Relaxed structures: Si0.21875Ge0.78125/Ge0.90625Sn0.09375 on Ge(001)

Each layer is strained to the substrate's lattice, and an alloy is one quasirandom cell.

A superlattice of the two layers (Ge81Si12Sn3), relaxed in r2SCAN:
96
Lattice="7.9903 0 0 0 7.9903 0 0 0 34.0937" pbc="T T T"
Si 3.997 0.004 0.697
Ge 4.003 3.99 0.657
Ge 7.983 4.01 0.665
Ge 7.989 7.976 0.705
Si 5.967 0.004 2.04
Ge 1.999 4.025 2.071
Ge 5.992 3.991 2.079
Si 2.024 7.964 2.051
Ge 1.975 1.967 3.436
Si 2.009 6.025 3.425
Ge 5.981 6.033 3.439
Ge 6.017 1.957 3.459
Si 0.009 1.98 4.836
Ge 3.988 1.985 4.845
Ge 0.033 6.013 4.811
Ge 3.962 6.01 4.842
Ge 0.035 0.025 6.242
Ge 0.007 3.972 6.204
Ge 3.99 3.992 6.242
Ge 3.962 0.007 6.282
Ge 6.004 0.006 7.644
Ge 6 3.989 7.648
Si 1.988 0.01 7.651
Ge 1.993 3.985 7.654
Ge 1.998 6.029 9.026
Ge 1.973 1.96 9.06
Ge 6.019 1.988 9.086
Ge 5.994 6.001 9.054
Ge 0.009 6.008 10.45
Si 0.012 1.982 10.458
Ge 3.985 1.957 10.481
Ge 3.989 6.033 10.474
Ge 0.018 3.971 11.814
Ge 3.982 3.994 11.847
Ge 0.007 0.024 11.874
Si 3.991 0.001 11.901
Si 5.977 0.007 13.218
Ge 6.005 3.986 13.22
Si 2.017 7.974 13.249
Ge 1.989 4.013 13.272
Ge 1.977 1.964 14.649
Ge 6.017 1.969 14.625
Si 1.994 6.025 14.611
Ge 5.998 6.019 14.593
Ge 4.007 1.992 16.035
Si 7.981 1.985 16.024
Ge 0.022 6.006 16.003
Ge 3.975 5.998 15.992
Ge 7.977 0.026 17.419
Ge 0 3.969 17.404
Ge 3.997 4.005 17.429
Ge 4.009 7.979 17.432
Ge 1.998 0.009 18.809
Ge 1.995 3.984 18.842
Ge 5.996 4.001 18.855
Ge 5.993 7.98 18.873
Ge 1.987 6.015 20.219
Ge 2.01 1.972 20.254
Ge 5.98 1.999 20.287
Ge 5.999 5.986 20.309
Ge 0.019 1.976 21.669
Ge 3.975 1.979 21.722
Ge 0.044 6.008 21.692
Ge 3.946 6.007 21.681
Ge 0.021 0.01 23.137
Ge 0.103 3.978 23.051
Ge 3.881 4.01 23.09
Ge 3.974 7.969 23.172
Sn 6.005 4.057 24.539
Ge 6.013 7.941 24.549
Ge 1.977 0.017 24.629
Ge 1.971 3.971 24.613
Ge 1.914 5.986 26.012
Ge 1.989 1.997 26.117
Ge 6.093 6.085 26.093
Sn 5.981 1.921 26.207
Ge 0.03 6.011 27.573
Sn 3.981 6.007 27.57
Ge 0.104 1.989 27.673
Ge 3.874 1.982 27.684
Ge 3.974 3.933 29.124
Ge 0.022 4.018 29.052
Ge 0.048 7.974 29.065
Ge 3.948 0.06 29.151
Ge 6.011 0.02 30.475
Ge 1.986 4.006 30.541
Ge 6.004 3.974 30.498
Ge 1.977 7.98 30.565
Ge 6.015 1.984 31.944
Ge 5.984 6.005 31.897
Ge 1.976 1.997 31.956
Ge 2.004 5.993 31.972
Ge 7.971 6.001 33.34
Ge 0.001 1.99 33.385
Ge 3.995 1.962 33.361
Ge 4.013 6.027 33.377
